Relaxed structures: amorphous SiO2/HfO2 with an oxide layer of 75% C and 25% Sc

Each slab has the added oxide between SiO2 below and HfO2 above. Learned potentials melted, quenched and relaxed it. DFT then relaxed only its middle, for up to 12 steps.

A slab (C6Hf24O111Sc2Si24), relaxed in r2SCAN:
167
Lattice="10.5 0 0 0 10.5 0 0 0 31" pbc="T T F"
O 4.485 0.013 5.348
O 4.401 7.62 5.41
O 4.502 2.638 5.894
Si 3.951 9.093 5.947
O 2.312 8.982 5.988
O 3.802 5.15 6.09
Si 5.057 1.201 6.345
O 6.688 1.162 6.51
O 2.048 3.235 6.722
Si 3.596 3.694 6.738
Si 4.222 6.594 6.691
O 0.42 6.954 7.125
Si 1.615 8.083 7.197
O 10.227 4.294 7.347
O 8.996 0.065 7.397
O 5.656 6.439 7.433
O 4.698 9.013 7.41
O 8.428 6.353 7.623
O 2.917 7.122 7.606
Si 7.608 0.792 7.826
Si 0.862 3.185 7.822
O 4.47 0.941 7.862
Si 9.959 5.845 7.864
O 0.477 1.61 8.005
O 0.916 9.347 7.998
Si 10.395 0.1 8.259
O 4.059 3.789 8.286
Si 6.963 6.134 8.325
O 6.933 4.547 8.616
Si 5.059 10.08 8.558
O 8.03 2.126 8.697
O 6.671 10.283 8.725
O 1.39 3.783 9.249
O 10.233 5.84 9.45
Si 7.158 3.23 9.473
O 6.925 6.953 9.718
O 5.762 2.5 9.804
Si 4.271 3.139 9.77
O 4.242 9.625 9.825
O 10.054 10.402 9.835
Si 0.877 5.001 10.226
O 3.335 1.946 10.39
O 2.02 6.063 10.661
O 7.836 3.7 10.863
O 4.319 4.306 10.933
O 8.642 8.498 10.994
O 0.802 8.368 11.092
Si 9.999 9.354 11.077
Si 7.262 7.663 11.152
Si 4.515 9.176 11.349
O 0.204 4.408 11.547
O 5.997 8.623 11.478
Si 1.948 7.371 11.642
O 3.397 8.075 11.712
Si 3.374 1.349 11.924
O 4.304 0.051 12.17
O 1.892 0.947 12.379
Si 7.463 3.48 12.398
O 7.376 6.64 12.386
O 10.061 10.235 12.427
Si 4.439 4.042 12.54
O 7.351 1.883 12.593
O 4.016 2.521 12.844
O 6.077 4.246 12.948
O 10.27 2.317 12.98
Si 10.275 3.906 13.004
Si 0.462 0.869 13.126
O 1.623 6.863 13.153
O 8.65 4.248 13.255
O 3.443 5.006 13.338
O 7.146 10.319 13.407
C 6.91 0.979 13.558
O 0.803 4.564 14.068
Si 2.099 5.599 14.062
Hf 7.098 6.063 14.281
O 6.26 1.545 14.525
O 0.576 0.564 14.697
O 5.415 6.535 15.012
O 8.119 7.598 15.086
O 3.553 0.208 15.204
O 10.294 8.027 15.193
C 9.09 8.402 15.321
O 5.08 3.884 15.635
O 2.46 5.975 15.593
C 3.033 9.777 15.632
O 8.7 2.03 15.711
O 8.791 9.584 15.731
O 7.702 4.78 15.795
Hf 6.841 2.899 15.905
O 2.532 8.814 16.067
Hf 9.894 0.705 16.253
Hf 4.529 5.475 16.49
O 5.709 9.145 16.554
Sc 0.836 7.324 16.811
O 1.352 0.805 17.217
C 6.608 8.944 17.244
O 1.379 3.058 17.303
O 9.698 6.582 17.647
C 1.743 1.933 17.747
O 6.431 2.472 17.727
Sc 8.061 5.398 17.775
O 6.036 5.857 17.793
O 7.528 8.726 17.933
O 3.848 4.088 18.114
O 0.155 8.963 18.05
O 2.015 6.337 18.167
O 9.703 1.457 18.36
O 9.026 3.604 18.364
O 2.4 1.796 18.84
Hf 2.071 4.444 18.887
C 9.301 2.537 18.983
O 2.751 9.255 19.121
Hf 5.232 2.943 19.229
O 5.772 10.423 19.195
Hf 1.121 10.356 19.311
O 4.465 7.429 19.421
O 7.901 6.553 19.522
Hf 9.547 7.781 19.466
Hf 2.305 7.297 20.014
O 6.023 4.452 20.108
Hf 6.01 6.372 20.117
O 0.336 6.328 20.242
Hf 4.503 9.309 20.22
O 9.225 2.472 20.269
O 9.031 9.904 20.287
O 3.105 5.416 20.359
Hf 7.165 0.117 20.561
O 6.499 2.021 20.576
O 1.238 3.672 20.584
O 0.772 8.72 20.574
O 3.999 2.871 20.957
O 1.002 0.818 21.086
O 6.389 8.735 21.15
O 3.769 0.209 21.354
O 9.048 7.701 21.534
O 3.308 7.999 21.655
Hf 0.1 2.554 21.846
Hf 2.822 4.237 22.021
O 6.089 6.359 22.236
Hf 10.15 9.543 22.242
Hf 5.482 2.508 22.33
Hf 10.264 6.133 22.302
O 6.298 0.482 22.45
O 1.753 5.853 22.595
Hf 2.657 0.762 22.829
O 9.846 4.186 22.876
Hf 7.519 7.805 22.911
O 9.805 1.018 22.972
O 1.904 2.69 23.002
O 4.538 4.314 23.104
O 1.371 9.817 23.133
O 7.326 2.893 23.167
O 0.285 7.728 23.381
Hf 2.376 7.886 23.385
O 8.461 9.484 23.528
O 8.582 6.227 23.617
O 4.373 1.504 23.653
Hf 8.095 1.143 24.088
Hf 5.18 6.027 24.127
O 3.493 9.618 24.085
Hf 5.412 10.069 24.067
O 5.978 8.097 24.237
Hf 8.219 4.269 24.302
O 3.426 6.758 24.629
O 6.565 5.028 25.101
O 8.817 2.614 25.206
O 6.652 0.45 25.257

A slab (C6Hf24O111Sc2Si24), relaxed in r2SCAN:
167
Lattice="10.5 0 0 0 10.5 0 0 0 30" pbc="T T F"
O 0.985 2.749 5.293
O 1.237 5.369 5.419
O 4.037 5.784 5.49
O 2.299 7.861 5.644
O 2.121 0.061 5.667
O 10.129 0.573 5.667
O 9.185 4.072 5.875
Si 1.067 1.28 6.002
Si 0.334 4.105 5.99
O 6.572 4.59 5.978
Si 2.515 6.272 5.967
O 6.233 7.219 6.038
O 8.583 8.67 5.972
O 7.373 2.01 6.055
Si 5.492 5.781 6.304
Si 7.741 3.559 6.506
Si 1.964 9.177 6.542
O 6.373 9.893 6.511
Si 9.562 9.841 6.58
Si 7.108 8.425 6.671
Si 7.122 0.737 7.07
O 0.416 9.106 7.092
O 8.574 0.166 7.597
O 1.441 1.63 7.571
O 0.587 4.054 7.59
O 2.531 6.176 7.585
O 5.068 5.57 7.865
O 2.905 9.26 7.868
O 3.155 3.699 8.135
O 7.752 3.458 8.162
O 7.347 8.009 8.23
O 6.284 1.317 8.326
Si 1.657 3.068 8.307
Si 3.575 5.255 8.419
Si 6.995 2.515 9.236
O 9.126 6.915 9.421
Si 2.94 9.413 9.451
O 1.156 6.123 9.72
Si 7.592 7.349 9.688
O 1.3 2.864 9.861
O 5.93 3.454 10.021
O 3.629 5.429 9.997
O 3.096 0.401 10.073
O 4.178 8.535 10.069
O 1.613 8.712 10.145
O 6.731 6.033 10.164
O 8.212 2.201 10.307
O 9.557 4.54 10.257
Si 10.112 6.014 10.264
Si 1.452 7.281 10.841
O 7.555 8.398 10.901
Si 6.339 4.696 11.018
Si 8.889 3.396 11.2
Si 1.277 2.897 11.471
Si 3.483 5.221 11.601
O 0.079 6.904 11.64
Si 3.131 0.587 11.716
O 2.897 6.965 11.725
Si 4.03 8.32 11.68
O 2.258 4.178 11.894
O 7.632 4.185 11.892
O 10.232 2.962 12.027
O 5.033 4.946 11.97
O 1.858 1.516 12.076
O 6.581 10.47 12.077
O 4.406 1.289 12.35
O 5.424 7.982 12.32
Si 6.872 8.879 12.302
O 3.133 9.528 12.28
Si 5.685 0.724 13.251
O 3.402 5.618 13.68
O 7.65 8.59 13.659
O 6.223 1.992 14.045
O 9.422 5.503 14.328
O 5.37 10.004 14.261
C 2.978 4.892 14.51
C 10.27 6.274 14.53
O 0.644 7.02 14.719
O 9.774 1.424 14.857
O 2.491 4.141 15.223
O 6.24 6.784 15.425
Hf 6.776 9.023 15.462
O 2.172 10.099 15.458
C 10.407 2.07 15.578
C 3.117 0.135 15.866
C 5.07 7.027 15.948
O 7.337 0.239 16.068
Hf 6.321 1.94 16.097
O 4.261 6.096 16.119
O 4.051 0.724 16.24
O 0.592 2.728 16.262
O 4.889 8.259 16.367
O 7.584 3.362 16.51
O 4.875 3.377 16.586
O 8.321 8.26 16.715
Sc 6.124 4.936 16.8
O 10.191 7.581 17.631
C 9.198 8.447 17.585
O 5.955 1.532 18.174
O 5.917 6.499 18.236
O 2.636 4.18 18.325
O 9.812 4.313 18.332
O 2.874 9.392 18.302
O 2.653 1.698 18.446
O 9.845 1.701 18.402
O 9.232 9.418 18.428
O 2.827 6.89 18.503
Hf 4.362 2.984 18.613
Sc 8.164 3.021 18.594
O 6.311 4.034 18.595
O 6.298 9.29 18.629
Hf 0.975 3.041 18.762
Hf 1.318 8.14 18.752
Hf 4.647 8.173 18.757
Hf 6.083 0.33 19.811
Hf 2.768 0.287 19.881
Hf 9.819 0.394 19.863
Hf 2.756 5.465 19.93
Hf 6.307 5.526 19.964
Hf 9.627 5.471 20.003
O 0.986 9.657 20.017
O 4.44 4.368 20.133
O 7.957 1.254 20.236
O 4.417 9.625 20.248
O 4.466 1.659 20.322
O 8.095 4.209 20.261
O 0.983 4.357 20.276
O 8.046 6.777 20.332
O 0.902 6.912 20.297
O 0.936 1.656 20.384
O 4.575 6.91 20.414
O 2.727 0.457 22.043
O 6.236 0.46 22.041
O 9.737 0.459 22.036
O 2.725 5.708 22.044
O 6.234 5.713 22.041
O 9.732 5.713 22.047
O 2.73 2.981 22.243
O 6.233 2.985 22.233
O 9.731 2.987 22.234
O 2.74 8.234 22.239
O 6.239 8.237 22.231
O 9.742 8.235 22.239
Hf 0.979 1.867 22.526
Hf 4.482 1.869 22.528
Hf 7.984 1.869 22.522
Hf 0.989 7.117 22.533
Hf 4.489 7.12 22.526
Hf 7.989 7.12 22.527
Hf 2.731 4.452 23.628
Hf 6.234 4.454 23.622
Hf 9.731 4.453 23.628
Hf 2.74 9.702 23.628
Hf 6.242 9.702 23.623
Hf 9.742 9.705 23.624
O 0.983 0.491 23.997
O 4.485 0.493 23.996
O 7.993 0.493 23.991
O 0.983 5.742 24.005
O 4.481 5.744 23.994
O 7.98 5.745 24
O 0.977 3.3 24.055
O 4.485 3.304 24.053
O 7.981 3.303 24.05
O 0.993 8.55 24.06
O 4.495 8.552 24.055
O 7.988 8.553 24.052

A slab (C6Hf24O111Sc2Si24), relaxed in r2SCAN:
167
Lattice="10.5 0 0 0 10.5 0 0 0 30" pbc="T T F"
O 5.09 1.649 5.278
O 2.459 2.173 5.294
O 3.092 10.142 5.261
O 7.808 2.2 5.543
O 2.63 7.328 5.567
Si 3.602 1.123 5.763
O 6.095 4.151 5.804
O 10.441 2.784 5.858
O 9.418 0.23 6.021
Si 6.279 2.517 5.995
O 2.141 4.635 5.951
O 0.182 6.115 6.013
Si 3.26 8.761 6.111
Si 1.507 3.139 6.19
Si 9.194 1.832 6.319
Si 1.749 6.162 6.343
O 4.846 8.746 6.334
O 8.343 5.433 6.45
O 9.32 8.074 6.578
Si 6.777 5.261 6.795
O 6.265 6.781 6.75
Si 9.443 6.507 6.949
O 7.219 9.412 6.873
Si 8.832 9.543 6.974
Si 6.088 8.315 7.24
O 3.617 1.126 7.394
O 6.202 2.205 7.594
O 2.619 8.9 7.589
O 1.699 2.822 7.785
O 8.988 1.961 7.944
O 1.749 6.509 7.951
O 6.53 4.688 8.295
Si 3.077 2.262 8.421
O 4.138 3.494 8.521
O 9.324 9.931 8.473
O 9.465 6.393 8.581
Si 5.746 3.326 8.672
Si 2.61 7.685 8.663
O 5.972 8.357 8.873
O 3.969 6.852 8.977
Si 9.146 0.884 9.162
O 2.811 1.692 9.88
Si 5.201 7.359 9.863
O 10.454 1.155 10.078
O 2.301 8.362 10.135
O 7.889 0.838 10.185
O 6.036 2.858 10.163
Si 9.274 6.556 10.179
O 5.909 6.034 10.371
O 8.688 8.058 10.555
O 8.345 5.375 10.832
O 4.738 8.205 11.137
O 0.057 6.819 11.222
Si 3.005 1.395 11.446
Si 3.239 8.777 11.441
Si 0.154 0.68 11.621
Si 6.897 5.605 11.559
O 3.496 10.375 11.565
Si 5.723 2.83 11.739
O 0.297 9.542 11.689
Si 7.763 0.662 11.803
Si 9.847 8.23 11.758
O 4.154 2.426 12.022
O 1.51 1.426 12.142
O 7.244 9.682 12.168
O 6.2 4.306 12.278
O 9.259 0.993 12.409
O 6.689 1.718 12.392
O 6.943 6.842 12.58
O 2.568 4.933 12.884
O 2.96 8.214 12.917
Si 7.388 8.338 13.1
O 9.041 8.2 13.183
C 3.298 5.458 13.59
O 4.06 5.97 14.329
Sc 4.41 8.223 14.299
O 6.348 8.553 14.304
O 2.883 1.786 15.054
C 1.845 1.707 15.586
O 3.493 8.805 15.869
O 0.789 1.612 16.064
O 7.837 1.06 16.211
O 1.136 4.742 16.502
C 7.916 0.136 16.905
C 3.662 9.637 16.887
O 4.72 10.369 16.867
O 6.092 3.414 17.037
C 5.785 4.54 17.146
C 1.843 5.427 17.109
O 5.521 5.659 17.149
O 2.574 6.181 17.628
O 7.976 9.687 17.592
O 2.778 9.688 17.767
O 3.408 2.728 17.923
Sc 4.918 1.579 17.992
O 6.495 1.479 19.391
O 4.046 0.882 19.613
O 9.206 4.548 19.644
O 9.055 1.021 19.685
O 1.514 1.057 19.73
O 1.497 4.565 19.66
O 6.743 4.582 19.718
O 3.995 4.683 19.696
O 1.516 8.016 19.739
O 4.005 8.022 19.666
O 9.263 7.975 19.651
Hf 2.763 2.879 19.83
O 6.8 8.009 19.756
Hf 2.768 9.743 19.99
Hf 8.159 9.662 20.034
Hf 8.031 2.853 20.076
Hf 2.839 6.332 20.074
Hf 8.066 6.276 20.133
Hf 0.146 1.06 21.182
Hf 5.377 1.067 21.195
Hf 0.163 4.514 21.184
Hf 5.349 4.574 21.203
Hf 0.176 8.007 21.209
Hf 5.369 8.069 21.194
O 4.249 2.78 21.301
O 9.497 2.793 21.459
O 4.261 6.343 21.541
O 9.513 6.269 21.515
O 9.535 9.749 21.452
O 4.254 9.803 21.466
O 6.816 9.924 21.549
O 1.501 2.825 21.634
O 1.528 9.789 21.649
O 6.791 2.772 21.671
O 1.54 6.273 21.662
O 6.79 6.28 21.691
O 0.389 1.059 23.326
O 5.639 1.054 23.338
O 5.634 4.549 23.34
O 0.384 4.555 23.326
O 5.636 8.045 23.339
O 0.386 8.056 23.328
O 2.918 1.054 23.522
O 8.167 1.052 23.531
O 8.161 4.549 23.54
O 2.914 4.558 23.524
O 2.916 8.056 23.524
O 8.164 8.051 23.535
Hf 1.801 2.805 23.805
Hf 7.05 2.799 23.826
Hf 1.8 6.306 23.808
Hf 7.05 6.3 23.826
Hf 1.801 9.806 23.808
Hf 7.053 9.801 23.822
Hf 4.384 1.052 24.919
Hf 9.642 1.053 24.917
Hf 4.383 4.553 24.92
Hf 9.642 4.55 24.918
Hf 4.383 8.052 24.92
Hf 9.64 8.052 24.918
O 0.437 2.805 25.284
O 3.237 2.805 25.335
O 5.68 2.799 25.299
O 0.436 6.303 25.284
O 3.237 6.306 25.339
O 5.681 6.298 25.299
O 8.496 6.303 25.348
O 0.435 9.808 25.283
O 3.237 9.804 25.342
O 5.679 9.802 25.289
O 8.494 9.803 25.348
O 8.494 2.799 25.351

A slab (C6Hf24O111Sc2Si24), relaxed in r2SCAN:
167
Lattice="10.5 0 0 0 10.5 0 0 0 30" pbc="T T F"
O 4.387 8.602 5.262
O 2.157 7.042 5.402
O 7.006 9.18 5.427
O 1.742 9.541 5.48
O 4.971 0.527 5.672
O 9.665 8.575 5.689
Si 2.89 8.423 5.837
Si 5.517 9.542 5.978
O 5.868 2.868 6.116
O 2.182 4.626 6.141
O 10.315 5.756 6.081
O 10.125 0.453 6.209
O 7.888 6.806 6.185
O 8.047 4.34 6.286
Si 8.16 8.385 6.26
Si 0.329 9.527 6.299
O 3.144 2.26 6.425
Si 1.388 6 6.379
Si 4.702 1.822 6.583
O 0.4 2.81 6.6
Si 8.85 5.644 6.75
Si 1.938 3.24 6.904
Si 7.188 3.207 7.008
Si 9.874 1.693 7.181
O 8.286 2.009 7.164
O 3.113 8.473 7.454
O 5.635 9.435 7.592
O 0.643 9.047 7.837
O 1.496 6.551 7.91
O 8.072 8.752 7.855
O 4.987 1.571 8.176
O 8.966 5.626 8.374
Si 1.843 8.073 8.378
O 1.97 3.516 8.489
O 6.578 3.609 8.478
O 10.328 1.296 8.666
Si 6.776 9.222 8.719
Si 5.411 2.718 9.251
O 7.319 0.056 9.484
O 6.075 8.299 9.825
O 2.029 0.104 9.912
O 4.109 3.47 9.86
O 2.113 8.07 9.94
Si 0.754 1.136 10.029
Si 2.491 3.587 9.992
Si 9.142 5.629 9.971
O 0.05 6.299 10.476
O 5.934 1.953 10.565
O 1.506 2.454 10.638
O 9.081 4.101 10.559
O 7.956 6.496 10.693
Si 2.485 9.355 10.85
Si 6.899 0.716 10.897
O 2.235 4.908 10.861
O 10.297 0.577 11.207
Si 5.56 8.656 11.324
O 4.014 9.101 11.279
Si 1.08 5.746 11.62
O 8.015 1.45 11.808
O 6.322 10.015 11.815
Si 7.439 6.612 12.242
O 5.984 7.375 12.225
O 1.618 9.393 12.207
Si 9.396 0.901 12.509
Hf 9.069 3.885 12.497
O 1.848 6.85 12.52
O 3.603 1.415 12.579
C 4.267 2.356 12.736
O 0.184 4.906 12.678
O 4.936 3.295 12.919
O 7.573 5.142 12.912
O 8.463 7.607 13.044
O 9.785 2.209 13.344
Si 1.698 8.225 13.324
O 9.117 10.125 13.455
Si 9.195 8.617 14.04
O 0.308 8.292 14.185
O 2.94 8.526 14.311
O 3.017 3.129 14.892
C 2.871 9.49 15.32
O 3.683 10.367 15.362
O 4.409 5.723 15.598
O 6.424 6.628 15.585
O 8.811 8.397 15.613
C 3.857 3.118 15.669
O 0.12 1.176 15.757
O 9.598 5.23 15.762
C 5.138 6.615 15.923
C 9.723 1.786 16.132
C 0.334 5.317 16.102
O 1.887 9.303 16.134
O 0.93 6.421 16.182
O 0.98 4.22 16.412
O 8.793 2.377 16.525
O 4.702 3.018 16.486
Sc 8.026 6.372 16.631
O 4.723 7.674 16.614
Sc 0.228 8.348 16.58
O 9.652 7.243 17.986
O 7.312 5.001 18.079
O 6.932 7.474 18.146
O 9.953 9.896 18.138
O 3.602 9.933 18.2
O 3.264 4.791 18.341
Hf 5.14 8.748 18.262
O 6.788 10.046 18.301
Hf 1.443 3.728 18.374
O 6.635 2.515 18.473
O 10.138 4.763 18.507
O 0.066 2.256 18.679
O 2.9 2.266 18.696
Hf 8.4 8.744 18.734
Hf 4.759 3.308 18.753
Hf 8.549 3.409 18.75
O 1.51 7.159 19.616
O 4.828 7.192 19.582
Hf 10.192 0.608 19.747
Hf 6.786 6.081 19.738
Hf 3.323 0.527 19.757
Hf 6.681 0.897 19.84
Hf 10.239 6.23 19.82
Hf 3.142 6.098 19.855
O 8.492 1.882 20.038
O 4.897 1.892 20.136
O 5.117 4.679 20.215
O 8.451 7.265 20.214
O 1.503 4.639 20.28
O 8.364 4.653 20.335
O 5.077 9.884 20.307
O 8.481 9.953 20.339
O 1.481 10.33 20.285
O 3.244 0.618 21.947
O 6.738 0.622 21.95
O 10.245 0.624 21.947
O 3.237 5.873 21.952
O 6.739 5.87 21.951
O 10.236 5.872 21.951
O 3.24 3.345 22.138
O 6.735 3.344 22.142
O 10.237 3.347 22.145
O 3.238 8.594 22.148
O 6.742 8.592 22.139
O 10.234 8.596 22.145
Hf 1.488 4.462 22.431
Hf 4.987 4.464 22.433
Hf 8.486 4.462 22.433
Hf 1.487 9.71 22.43
Hf 4.99 9.71 22.431
Hf 8.487 9.712 22.43
Hf 3.24 1.874 23.529
Hf 6.737 1.877 23.533
Hf 10.239 1.875 23.531
Hf 3.235 7.124 23.538
Hf 6.738 7.126 23.535
Hf 10.233 7.125 23.536
O 1.492 0.579 23.902
O 4.991 0.581 23.904
O 8.492 0.585 23.898
O 1.485 5.829 23.907
O 4.984 5.832 23.908
O 8.485 5.832 23.906
O 1.492 3.02 23.954
O 4.985 3.025 23.961
O 8.485 3.025 23.96
O 1.481 8.271 23.96
O 4.99 8.273 23.959
O 8.483 8.276 23.965

A slab (C6Hf24O111Sc2Si24), relaxed in r2SCAN:
167
Lattice="10.5 0 0 0 10.5 0 0 0 30" pbc="T T F"
O 2.104 0.169 5.423
O 1.002 2.716 5.36
O 2.278 7.878 5.382
O 9.487 4.816 5.478
O 1.642 5.239 5.489
O 3.65 2.209 5.626
O 10.461 9.365 5.685
Si 0.465 4.179 5.903
Si 2.14 1.703 5.975
Si 1.547 9.244 5.964
O 7.857 9.764 6.031
O 6.905 5.936 6.126
O 4.192 6.049 6.068
Si 2.596 6.413 6.087
O 9.032 7.354 6.068
O 5.622 3.816 6.224
Si 8.516 5.862 6.339
O 6.033 1.217 6.397
Si 9.152 8.893 6.497
Si 4.952 2.414 6.573
Si 5.515 5.344 6.74
Si 6.982 0.121 7.099
O 0.287 3.91 7.493
O 2.01 1.713 7.611
O 2.138 6.531 7.642
O 1.738 9.137 7.568
O 8.753 5.523 7.903
O 6.092 9.52 7.929
O 8.085 0.843 8.083
O 4.447 2.524 8.124
O 9.304 9.105 8.132
O 5.449 5.414 8.376
O 3.814 0.083 8.491
Si 2.284 7.912 8.464
Si 9.769 4.477 8.593
Si 3.244 1.565 8.653
O 3.886 8.082 8.713
Si 4.805 9.402 8.9
Si 9.084 10.451 9.076
O 8.819 3.382 9.334
O 0.105 0.412 9.553
O 0.186 5.202 9.666
O 1.609 7.838 9.949
Si 5.263 5.117 9.951
O 2.843 2.072 10.086
O 3.785 4.504 10.272
O 5.35 9.391 10.378
O 6.591 4.372 10.454
O 8.306 10.421 10.538
Si 8.016 3.646 10.728
O 5.238 6.392 11.097
Si 0.513 0.315 11.163
Si 10.462 5.265 11.255
O 7.594 2.282 11.446
Si 0.974 7.885 11.478
Si 3.214 1.589 11.588
O 9.089 4.48 11.648
O 10.265 6.8 11.633
O 0.222 9.305 11.636
O 4.704 1 11.721
Si 2.964 4.37 11.684
O 1.97 0.602 11.796
Si 8.461 0.974 11.812
O 1.4 4.7 11.799
O 10.03 1.38 11.871
Si 5.072 9.9 11.869
C 4.736 6.325 12.309
O 3.17 2.961 12.436
O 3.848 5.403 12.634
O 3.772 9.34 12.554
O 6.414 9.441 12.613
O 1.958 7.531 12.687
O 5.049 7.113 13.197
O 8.131 0.558 13.331
Sc 3.301 8.197 13.95
Si 7.105 9.983 13.97
O 6.392 3.374 14.39
O 5.822 0.285 14.719
O 7.7 8.958 14.998
O 1.424 8.995 15.252
C 5.833 3.192 15.384
O 4.257 9.328 15.423
O 3.005 6.394 15.583
C 0.595 8.269 15.641
O 2.131 4.243 15.737
C 2.564 5.309 15.677
C 5.218 10.092 15.709
O 8.62 4.505 15.828
O 10.39 7.381 15.899
C 8.11 5.498 16.127
O 5.26 3.051 16.396
O 7.566 6.505 16.363
O 5.695 10.263 16.851
Sc 8.19 8.827 16.97
O 9.795 9.895 17.001
O 9.09 7.807 18.438
O 6.713 8.54 18.55
O 4.139 4.973 18.602
O 4.161 1.448 18.669
O 1.387 1.509 18.651
O 9.404 1.605 18.657
O 6.604 4.927 18.692
O 9.389 4.899 18.661
O 1.366 4.95 18.704
O 1.207 8.402 18.724
O 4.17 8.388 18.665
Hf 0.128 10.357 18.748
O 6.63 1.477 18.758
Hf 5.334 3.178 19.044
Hf 5.322 10.216 19.004
Hf 0.063 3.22 19.118
Hf 0.07 6.6 19.132
Hf 5.257 6.658 19.064
O 9.126 10.065 20.098
Hf 2.747 1.417 20.179
Hf 8.019 1.416 20.169
Hf 2.757 4.934 20.188
Hf 7.987 4.916 20.187
Hf 8.002 8.346 20.177
Hf 2.688 8.463 20.165
O 3.891 3.207 20.45
O 3.873 10.169 20.428
O 9.132 3.204 20.545
O 3.883 6.671 20.49
O 6.604 3.204 20.647
O 9.178 6.634 20.612
O 6.595 6.723 20.6
O 6.624 10.138 20.631
O 1.374 10.216 20.599
O 1.369 3.192 20.666
O 1.394 6.674 20.68
O 2.516 1.435 22.325
O 7.763 1.431 22.313
O 2.519 4.933 22.331
O 7.766 4.938 22.315
O 2.516 8.428 22.324
O 7.764 8.43 22.319
O 5.236 1.424 22.513
O 10.492 1.434 22.514
O 5.242 4.927 22.522
O 10.493 4.931 22.519
O 5.24 8.425 22.519
O 10.491 8.432 22.513
Hf 1.109 3.182 22.813
Hf 6.353 3.176 22.797
Hf 1.11 6.681 22.81
Hf 6.358 6.677 22.807
Hf 1.107 10.181 22.804
Hf 6.354 10.177 22.802
Hf 3.772 1.423 23.909
Hf 9.019 1.431 23.898
Hf 3.775 4.924 23.915
Hf 9.02 4.931 23.901
Hf 3.772 8.423 23.91
Hf 9.022 8.431 23.901
O 2.48 3.176 24.288
O 4.924 3.171 24.332
O 7.727 3.183 24.264
O 10.167 3.18 24.334
O 2.48 6.683 24.287
O 4.923 6.673 24.337
O 7.729 6.682 24.28
O 10.169 6.683 24.328
O 2.48 10.18 24.276
O 4.923 10.173 24.335
O 7.728 10.187 24.271
O 10.169 10.181 24.327
